Relaxed point defects in AlIn19Sb4As16 (P1)

Each is one defect in a periodic cell, named by the atoms that it adds and removes. Nearby atoms may have rearranged, and its site needn't be the most stable one. Unless it was free, the lattice is the bulk crystal's, which may come from another functional.

In in place of one As atom (Al2As31In39Sb8, charge -1, atomic moments summing to 0.6 μB), relaxed in r2SCAN:
80
Lattice="-2.1913 -7.7909 -10.8891 7.6651 2.5965 -10.8893 10.9363 -10.3791 -0.0037" pbc="T T T"
Sb 7.295 -6.933 -21.761
As 15.473 -14.728 -19.643
As 10.019 -9.501 -19.593
In 12.464 -10.512 -19.468
In 6.948 -5.405 -19.434
In 10.8 -13.948 -17.403
In 15.079 -13.289 -17.441
As 12.703 -12.102 -17.38
In 5.419 -8.708 -17.372
In 9.604 -8.054 -17.411
As 7.254 -6.804 -17.211
In 12.459 -10.562 -15.261
As 10.013 -9.549 -15.268
As 4.701 -4.373 -15.266
As 9.281 -13.948 -15.224
As 3.898 -8.67 -15.218
As 14.31 -8.664 -15.228
Al 6.99 -5.342 -15.225
As 8.743 -3.55 -15.214
In 8.222 -11.515 -15.138
In 2.835 -6.26 -15.112
As 12.743 -12.122 -13.18
In 9.654 -7.905 -13.228
As 7.246 -6.798 -13.238
In 4.241 -2.781 -13.182
In 10.913 -14.068 -13.123
In 5.505 -8.827 -13.136
In 15.926 -8.828 -13.149
As 11.57 -6.066 -13.076
In 10.389 -3.701 -13.132
As 6.644 -11.224 -13.049
As 1.213 -6.043 -13.038
As 6.087 -0.866 -13.047
In 7.588 -15.886 -10.982
As 9.35 -13.942 -11.002
In 12.599 -10.6 -10.991
As 3.977 -8.691 -10.977
As 14.386 -8.629 -11.027
As 8.894 -3.51 -10.962
In 8.136 -11.595 -10.886
In 2.201 -10.665 -10.925
Sb 10.002 -9.481 -10.946
In 13.032 -6.374 -10.892
In 7.083 -5.446 -10.947
Sb 14.918 -4.3 -10.884
In 7.59 -1.21 -10.897
In 2.654 -6.394 -10.834
Sb 4.53 -4.282 -10.806
In 10.965 -14.13 -8.922
In 15.877 -8.897 -8.857
In 5.512 -8.882 -8.842
As 7.298 -6.931 -8.755
In 10.441 -3.685 -8.832
In 12.751 -12.108 -8.735
As 6.676 -11.242 -8.702
As 1.129 -6.144 -8.697
As 11.557 -6.07 -8.722
As 6.188 -0.851 -8.689
In 9.714 -7.976 -8.589
In 4.34 -2.736 -8.391
Sb 9.363 -13.867 -6.587
In 8.151 -11.333 -6.499
Sb 3.929 -8.658 -6.531
Sb 14.345 -8.606 -6.504
In 2.596 -6.183 -6.51
In 6.952 -5.562 -6.517
Sb 8.832 -3.455 -6.547
In 12.354 -10.586 -6.421
As 4.583 -4.418 -6.379
As 9.962 -9.381 -6.346
Al 9.735 -7.963 -4.328
As 7.451 -7.01 -4.343
In -0.012 -3.72 -4.262
In 4.248 -2.799 -4.323
As 1.812 -1.776 -4.312
In 5.548 -8.871 -4.24
As 10.043 -9.448 -2.36
In 7.009 -5.349 -2.322
In 1.537 -0.128 -2.276
As 4.56 -4.359 -2.22

In in place of one Sb atom (Al2As32In39Sb7, charge -2), relaxed in r2SCAN:
80
Lattice="-2.1913 -7.7909 -10.8891 7.6651 2.5965 -10.8893 10.9363 -10.3791 -0.0037" pbc="T T T"
Sb 7.292 -6.918 -21.771
As 15.503 -14.714 -19.624
As 10.002 -9.495 -19.628
In 6.992 -5.345 -19.45
In 12.43 -10.537 -19.449
In 10.803 -13.95 -17.383
In 15.102 -13.26 -17.449
In 5.402 -8.721 -17.387
In 9.608 -8.07 -17.433
As 12.713 -12.108 -17.339
As 7.255 -6.809 -17.255
As 10.006 -9.541 -15.289
As 4.704 -4.39 -15.31
As 9.286 -13.942 -15.197
In 12.44 -10.578 -15.201
As 3.909 -8.654 -15.213
As 14.299 -8.666 -15.196
Al 6.982 -5.375 -15.242
As 8.733 -3.57 -15.208
In 8.214 -11.501 -15.109
In 2.807 -6.26 -15.141
As 7.281 -6.82 -13.265
In 4.285 -2.793 -13.23
In 10.934 -14.071 -13.103
As 12.8 -12.166 -13.123
In 5.535 -8.841 -13.135
In 15.916 -8.818 -13.113
In 9.698 -7.997 -13.128
As 1.198 -6.064 -13.054
As 11.584 -6.065 -13.07
In 10.391 -3.719 -13.122
As 6.618 -11.264 -13.027
As 6.105 -0.856 -13.039
As 9.407 -13.887 -10.956
In 2.207 -10.657 -10.956
In 12.5 -10.604 -10.957
As 3.989 -8.691 -10.974
As 14.394 -8.693 -10.972
In 7.107 -5.506 -10.956
As 8.881 -3.519 -10.96
In 7.657 -15.849 -10.94
In 8.184 -11.497 -10.864
In 10.021 -9.492 -10.875
In 2.661 -6.4 -10.867
In 13.035 -6.405 -10.868
Sb 4.561 -4.319 -10.876
Sb 14.942 -4.321 -10.877
In 7.579 -1.216 -10.867
In 10.985 -14.036 -8.852
In 5.529 -8.884 -8.824
In 15.901 -8.87 -8.838
In 10.438 -3.683 -8.831
As 12.778 -12.091 -8.725
As 6.633 -11.277 -8.692
As 7.307 -6.925 -8.724
As 1.175 -6.051 -8.706
As 11.565 -6.046 -8.69
As 6.115 -0.869 -8.688
In 9.745 -8.022 -8.614
In 4.242 -2.762 -8.545
Sb 9.374 -13.806 -6.554
In 6.888 -5.501 -6.558
In 8.107 -11.281 -6.494
In 12.3 -10.663 -6.543
Sb 3.923 -8.657 -6.527
Sb 14.299 -8.654 -6.535
In 2.601 -6.186 -6.487
Sb 8.831 -3.452 -6.539
As 4.506 -4.333 -6.431
As 9.969 -9.385 -6.315
As 7.446 -6.991 -4.401
As 1.807 -1.767 -4.373
Al 9.742 -7.966 -4.318
In 4.252 -2.768 -4.328
In 5.55 -8.855 -4.228
In 0.011 -3.731 -4.243
As 10.027 -9.421 -2.325
In 6.997 -5.381 -2.338
In 1.503 -0.141 -2.315
As 4.55 -4.362 -2.247

In in place of one Sb atom (Al2As32In39Sb7, charge -1, atomic moments summing to 0.6 μB), relaxed in r2SCAN:
80
Lattice="-2.1913 -7.7909 -10.8891 7.6651 2.5965 -10.8893 10.9363 -10.3791 -0.0037" pbc="T T T"
Sb 12.758 -12.109 -21.776
Sb 7.29 -6.916 -21.77
As 15.499 -14.709 -19.631
As 10.008 -9.493 -19.601
In 12.43 -10.546 -19.451
In 6.987 -5.348 -19.451
In 15.094 -13.257 -17.452
In 10.819 -13.965 -17.37
In 5.4 -8.72 -17.391
In 9.6 -8.063 -17.399
As 12.706 -12.102 -17.328
As 7.244 -6.803 -17.25
Al 6.963 -5.352 -15.251
As 4.68 -4.364 -15.297
As 9.287 -13.943 -15.202
In 12.433 -10.562 -15.193
As 9.996 -9.532 -15.236
As 3.907 -8.657 -15.219
As 14.299 -8.664 -15.207
As 8.734 -3.569 -15.215
In 8.213 -11.505 -15.116
In 2.812 -6.262 -15.137
As 7.241 -6.802 -13.276
In 4.253 -2.769 -13.206
In 10.931 -14.074 -13.103
As 12.752 -12.118 -13.081
In 5.523 -8.85 -13.14
In 15.916 -8.831 -13.129
In 9.653 -7.918 -13.115
As 1.199 -6.061 -13.056
As 11.581 -6.052 -13.081
In 10.389 -3.704 -13.129
As 6.614 -11.266 -13.038
As 6.101 -0.861 -13.042
In 7.655 -15.858 -10.957
As 9.407 -13.896 -10.959
As 3.98 -8.694 -10.981
As 14.399 -8.686 -10.974
In 7.102 -5.485 -10.973
As 8.88 -3.51 -10.966
In 8.172 -11.523 -10.88
In 2.2 -10.661 -10.939
In 10.004 -9.502 -10.902
In 2.653 -6.404 -10.867
In 13.052 -6.398 -10.9
Sb 4.55 -4.322 -10.871
In 7.574 -1.208 -10.871
In 12.542 -10.605 -10.847
In 10.975 -14.055 -8.85
In 5.516 -8.908 -8.842
In 15.906 -8.867 -8.836
As 7.328 -6.969 -8.78
In 10.431 -3.666 -8.841
As 12.791 -12.132 -8.684
As 6.635 -11.286 -8.703
As 1.173 -6.06 -8.705
As 11.605 -6.02 -8.704
As 6.116 -0.867 -8.691
In 9.801 -7.939 -8.559
In 4.272 -2.777 -8.537
Sb 9.372 -13.812 -6.555
In 6.925 -5.531 -6.571
In 8.101 -11.296 -6.508
In 12.325 -10.681 -6.522
Sb 3.926 -8.659 -6.536
Sb 14.307 -8.662 -6.532
In 2.604 -6.188 -6.493
Sb 8.834 -3.454 -6.547
As 4.537 -4.363 -6.437
As 9.981 -9.408 -6.345
As 7.447 -7.003 -4.403
As 1.817 -1.784 -4.363
Al 9.745 -7.963 -4.335
In 4.266 -2.782 -4.335
In 5.547 -8.86 -4.243
In 0.01 -3.735 -4.245
As 10.025 -9.434 -2.349
In 6.99 -5.379 -2.344
In 1.51 -0.143 -2.316
As 4.55 -4.359 -2.238

Sb in place of one In atom (Al5As80In94Sb21, charge +2), relaxed in r2SCAN:
200
Lattice="-3.2712 12.9756 -10.8857 12.5877 7.7951 10.8871 18.0615 2.6007 -10.8913" pbc="T T T"
In 16.258 15.362 -19.431
In 14.67 12.01 -17.378
Sb 10.502 14.714 -17.411
As 16.537 13.928 -17.243
As 14.023 16.384 -15.281
As 13.217 12.108 -15.194
Al 16.28 15.348 -15.247
As 18.071 17.215 -15.202
In 12.125 14.502 -15.125
In 14.133 7.601 -13.208
In 8.632 12.829 -13.205
In 19.006 12.816 -13.198
As 6.212 13.934 -13.231
As 16.606 13.943 -13.229
As 11.689 8.612 -13.122
In 4.448 11.93 -13.148
In 14.825 11.93 -13.115
As 10.504 14.709 -13.054
In 19.775 17.067 -13.074
As 21.575 19.007 -13.106
As 15.96 9.528 -13.026
As 20.896 14.687 -13.031
In 16.963 4.919 -10.959
As 2.884 12.05 -10.997
As 13.279 12.079 -10.973
In 6.063 15.316 -10.969
As 18.193 17.278 -10.981
Sb 14.407 6.065 -10.871
As 18.759 6.869 -10.947
In 7.024 9.196 -10.863
In 17.431 9.175 -10.853
In 11.517 10.091 -10.931
Sb 8.949 11.252 -10.883
Sb 19.332 11.256 -10.871
In 1.63 14.359 -10.901
In 11.96 14.372 -10.871
In 16.424 15.305 -10.945
Sb 13.865 16.444 -10.873
Sb 24.271 16.442 -10.868
In 16.893 19.584 -10.863
In 21.371 20.497 -10.907
In 22.369 14.37 -10.841
In 4.449 11.906 -8.906
As 17.144 3.461 -8.752
In 9.89 6.715 -8.828
In 20.268 6.774 -8.793
In 14.809 11.892 -8.839
As 6.236 13.831 -8.775
As 16.603 13.839 -8.75
In 9.348 17.09 -8.829
In 19.748 17.1 -8.839
In 24.663 22.274 -8.833
As 11.018 4.336 -8.705
As 1.284 8.659 -8.703
As 11.67 8.673 -8.7
As 22.055 8.706 -8.698
As 5.552 9.529 -8.668
As 15.959 9.521 -8.688
As 0.083 14.702 -8.697
As 10.488 14.719 -8.702
As 20.876 14.721 -8.699
As 21.528 19.056 -8.697
As 15.422 19.904 -8.693
As 25.813 19.908 -8.693
In 3.713 7.612 -8.56
In 14.098 7.632 -8.556
In 8.67 12.808 -8.561
In 19.028 12.833 -8.553
In 13.562 18.013 -8.556
In 23.955 18.013 -8.557
In 6.358 4.879 -6.559
In 16.726 4.874 -6.553
In 5.871 15.199 -6.558
In 16.214 15.274 -6.554
In 26.603 15.256 -6.554
Sb 18.139 17.333 -6.552
In 12.448 4.21 -6.494
Sb 8.279 6.943 -6.541
Sb 18.64 6.95 -6.538
In 7.058 9.47 -6.495
In 17.419 9.49 -6.491
In 0.792 10.056 -6.516
In 11.258 10.113 -6.513
In 21.644 10.162 -6.513
Sb 2.858 12.067 -6.521
Sb 13.238 12.116 -6.524
Sb 23.638 12.139 -6.527
Sb 1.533 14.56 -6.494
In 11.924 14.591 -6.492
In 22.309 14.609 -6.485
As 13.828 16.439 -6.45
Sb 7.722 17.322 -6.536
In 16.9 19.854 -6.502
In 21.103 20.505 -6.512
As 3.971 6.047 -6.45
As 14.357 6.057 -6.448
As 8.906 11.369 -6.352
As 19.285 11.379 -6.351
As 3.444 16.422 -6.449
As 24.226 16.444 -6.448
As 18.754 21.757 -6.353
As 6.894 3.401 -4.395
As 1.27 8.601 -4.366
As 11.662 8.609 -4.372
As 22.052 8.645 -4.375
As 6.375 13.788 -4.366
As 16.748 13.793 -4.395
As 27.145 13.784 -4.391
As 11.121 18.988 -4.377
As 21.517 18.997 -4.375
Al 9.187 2.419 -4.341
As 10.925 4.229 -4.32
In 20.242 6.726 -4.265
In 3.719 7.597 -4.333
In 14.11 7.612 -4.325
In 24.473 7.629 -4.271
As 5.542 9.53 -4.338
As 15.95 9.524 -4.311
As 26.34 9.511 -4.327
Al 8.67 12.789 -4.332
Al 19.038 12.809 -4.332
As 10.393 14.607 -4.319
As 20.782 14.614 -4.314
In 13.574 17.99 -4.329
In 23.961 17.99 -4.321
As 15.412 19.905 -4.324
In -0.538 6.639 -4.23
In 9.864 6.658 -4.242
In 4.496 11.934 -4.161
In 14.858 11.92 -4.236
In 25.249 11.918 -4.232
In 9.326 17.03 -4.235
In 19.72 17.042 -4.246
In 6.47 5.023 -2.344
In 16.862 5.01 -2.316
In 11.361 10.233 -2.313
In 21.747 10.262 -2.293
As 8.943 11.339 -2.333
As 19.329 11.348 -2.336
In 5.967 15.404 -2.293
In 16.327 15.396 -2.322
In 2.184 4.089 -2.233
In 12.582 4.094 -2.246
As 4.021 6.02 -2.238
As 14.422 6.024 -2.24
As 18.694 6.929 -2.155
As 8.281 6.95 -2.154
In 17.56 9.345 -2.232
In 27.949 9.345 -2.231
In 7.158 9.354 -2.238
As 13.233 12.11 -2.164
As 23.628 12.127 -2.161
In 12.038 14.468 -2.232
In 22.425 14.488 -2.227
As 13.877 16.401 -2.242
As 18.145 17.325 -2.152
As 3.37 1.722 -2.144
As 7.769 17.334 -2.136
As 11.085 4.31 -0.077
In 3.839 7.512 -0.06
As 5.617 9.477 -0.086
As 16.013 9.474 -0.083
As 26.409 9.497 -0.085
In 8.774 12.705 -0.055
In 19.16 12.718 -0.058
As 10.544 14.678 -0.064
As 20.923 14.693 -0.061
Sb 6.763 3.472 -0.007
In 9.758 6.597 0.016
In 14.241 7.495 -0.04
Sb 11.675 8.661 0.013
Sb 22.074 8.673 0.014
In 14.694 11.772 0.018
In 25.085 11.79 0.024
Sb 16.594 13.851 0.009
In 9.232 16.97 0.04
In 13.698 17.865 -0.049
Sb 11.145 19.051 0.005
In 7.146 9.288 2.052
In 17.545 9.297 2.053
As 8.942 11.231 2.14
As 19.336 11.245 2.135
In 12.085 14.486 2.064
As 14.4 6.074 2.193
As 8.292 6.91 2.206
As 13.222 12.114 2.186
In 6.402 5.052 2.274
In 11.371 10.226 2.334
In 21.763 10.239 2.337
In 9.771 6.878 4.395
In 13.983 7.526 4.372
Sb 15.97 9.523 4.372
In 14.651 11.995 4.399
Sb 10.477 14.711 4.351
As 11.628 8.772 4.537
Al 11.375 10.203 6.553
As 13.122 12.01 6.575
In 17.595 9.322 6.659
As 11.663 8.743 8.547
In 14.078 7.641 8.562

Sb in place of one Al atom (Al4As80In95Sb21, charge +2), relaxed in r2SCAN:
200
Lattice="-3.2712 12.9756 -10.8857 12.5877 7.7951 10.8871 18.0615 2.6007 -10.8913" pbc="T T T"
In 16.301 15.423 -19.435
In 14.705 12.064 -17.375
Sb 10.508 14.705 -17.41
As 16.56 13.965 -17.239
As 14.023 16.382 -15.282
As 13.222 12.112 -15.201
Al 16.311 15.394 -15.224
As 18.05 17.205 -15.206
In 12.137 14.508 -15.129
In 14.134 7.607 -13.204
In 8.625 12.832 -13.213
In 19.002 12.823 -13.195
As 6.207 13.927 -13.238
As 16.598 13.939 -13.226
As 11.687 8.614 -13.129
In 4.432 11.932 -13.124
In 14.829 11.938 -13.122
As 10.501 14.704 -13.064
In 19.683 17.071 -13.12
As 21.518 19.01 -13.131
As 15.95 9.537 -13.032
As 20.877 14.708 -13.033
As 18.743 6.891 -10.955
As 2.876 12.074 -10.986
As 13.282 12.078 -10.974
In 6.021 15.316 -10.985
As 18.199 17.275 -10.951
In 16.973 4.924 -10.948
Sb 14.408 6.06 -10.879
In 7.031 9.171 -10.876
In 17.427 9.183 -10.868
In 11.527 10.093 -10.941
Sb 8.951 11.232 -10.887
Sb 19.335 11.258 -10.875
In 1.556 14.366 -10.867
In 11.977 14.374 -10.901
In 22.333 14.359 -10.856
In 16.436 15.303 -10.95
Sb 13.874 16.447 -10.877
Sb 24.239 16.44 -10.861
In 16.894 19.574 -10.866
In 21.36 20.489 -10.923
In 4.393 11.872 -8.852
In 14.835 11.881 -8.86
In 9.369 17.128 -8.853
As 17.147 3.454 -8.753
In 9.897 6.696 -8.845
In 20.287 6.713 -8.829
As 6.185 13.83 -8.784
As 16.611 13.837 -8.751
In 19.749 17.099 -8.829
In 24.668 22.283 -8.838
As 11.027 4.324 -8.706
As 1.274 8.667 -8.697
As 11.674 8.657 -8.719
As 22.064 8.673 -8.698
As 5.551 9.513 -8.711
As 15.971 9.514 -8.686
As 0.085 14.71 -8.705
As 10.488 14.739 -8.737
As 20.875 14.72 -8.694
As 21.526 19.059 -8.7
As 15.431 19.906 -8.69
As 25.818 19.912 -8.683
In 3.693 7.613 -8.565
In 14.116 7.622 -8.562
In 19.036 12.822 -8.551
In 8.626 12.884 -8.645
In 13.574 18.02 -8.57
In 23.954 18.029 -8.536
In 5.799 15.33 -6.656
In 6.348 4.862 -6.558
In 16.762 4.882 -6.557
In 11.976 14.584 -6.583
In 16.233 15.27 -6.56
Sb 7.746 17.35 -6.566
In 12.463 4.202 -6.5
As 3.971 6.045 -6.456
As 14.373 6.046 -6.458
Sb 8.296 6.922 -6.548
Sb 18.681 6.945 -6.543
In 6.97 9.377 -6.506
In 17.45 9.466 -6.498
In 0.836 10.104 -6.511
In 11.344 10.068 -6.514
In 21.643 10.119 -6.516
As 8.905 11.286 -6.483
Sb 2.825 12.122 -6.542
Sb 13.267 12.11 -6.521
Sb 23.625 12.12 -6.518
In 1.501 14.594 -6.49
In 22.314 14.596 -6.487
In 26.607 15.274 -6.54
As 13.845 16.45 -6.45
Sb 18.144 17.335 -6.541
In 16.901 19.851 -6.497
In 21.108 20.504 -6.512
As 19.297 11.372 -6.352
As 3.409 16.443 -6.442
As 24.223 16.44 -6.445
As 18.756 21.751 -6.355
As 6.893 3.392 -4.398
As 1.257 8.608 -4.368
As 11.675 8.57 -4.373
As 22.055 8.614 -4.376
As 6.2 13.843 -4.397
As 16.772 13.802 -4.396
As 27.145 13.795 -4.387
As 11.132 19.008 -4.373
As 21.518 18.994 -4.373
Al 9.186 2.41 -4.346
As 10.936 4.211 -4.325
In 3.684 7.569 -4.323
In 14.145 7.588 -4.333
In 24.504 7.631 -4.33
As 5.538 9.494 -4.315
As 15.966 9.515 -4.319
As 26.349 9.531 -4.317
Sb 8.643 12.8 -4.33
Al 19.056 12.801 -4.337
As 20.789 14.613 -4.316
As 10.501 14.722 -4.318
In 13.577 17.997 -4.326
In 23.968 17.999 -4.326
As 15.416 19.903 -4.32
In -0.537 6.645 -4.228
In 9.86 6.624 -4.24
In 20.26 6.66 -4.241
In 4.371 11.838 -4.233
In 14.912 11.919 -4.236
In 25.254 11.927 -4.237
In 19.724 17.038 -4.24
In 9.274 17.128 -4.231
In 6.459 4.989 -2.327
In 16.878 5.012 -2.326
In 11.468 10.19 -2.317
In 21.758 10.242 -2.318
As 19.342 11.347 -2.34
In 16.342 15.393 -2.319
As 3.378 1.726 -2.168
In 2.172 4.081 -2.23
In 12.583 4.089 -2.243
As 4.022 6.01 -2.228
As 14.426 6.015 -2.237
In 7.094 9.256 -2.218
In 17.575 9.346 -2.234
In 27.94 9.382 -2.226
As 8.975 11.237 -2.211
As 13.279 12.104 -2.164
As 23.631 12.117 -2.168
In 22.438 14.476 -2.239
In 5.911 15.455 -2.24
As 13.895 16.414 -2.238
As 18.146 17.329 -2.152
As 8.294 6.912 -2.147
As 18.69 6.942 -2.148
In 12.1 14.458 -2.146
As 7.747 17.348 -2.116
As 11.078 4.293 -0.079
In 14.258 7.502 -0.053
As 5.602 9.474 -0.063
As 16.024 9.478 -0.091
As 26.4 9.49 -0.081
In 19.171 12.71 -0.065
As 20.937 14.681 -0.075
Sb 6.731 3.467 0.014
In 9.76 6.582 0.029
In 3.831 7.486 -0.036
Sb 11.665 8.658 0.032
Sb 22.069 8.675 0.006
In 14.719 11.769 0.043
In 25.086 11.788 0.015
In 8.758 12.766 0.026
Sb 16.606 13.85 0.009
As 10.542 14.7 -0.044
In 13.701 17.886 -0.036
Sb 11.148 19.064 0.014
In 9.239 17.008 0.051
In 17.549 9.295 2.049
In 7.138 9.288 2.069
As 19.341 11.242 2.133
In 12.092 14.498 2.093
As 14.417 6.097 2.186
As 8.297 6.925 2.196
As 8.941 11.226 2.157
As 13.222 12.123 2.186
In 6.43 5.042 2.322
In 11.377 10.239 2.347
In 21.767 10.232 2.333
In 9.756 6.9 4.395
In 13.982 7.539 4.367
Sb 15.972 9.527 4.361
In 14.645 11.994 4.404
Sb 10.466 14.736 4.359
As 11.628 8.778 4.54
Al 11.374 10.211 6.554
As 13.118 12.015 6.572
In 17.588 9.318 6.65
As 11.67 8.756 8.55
In 14.085 7.655 8.579
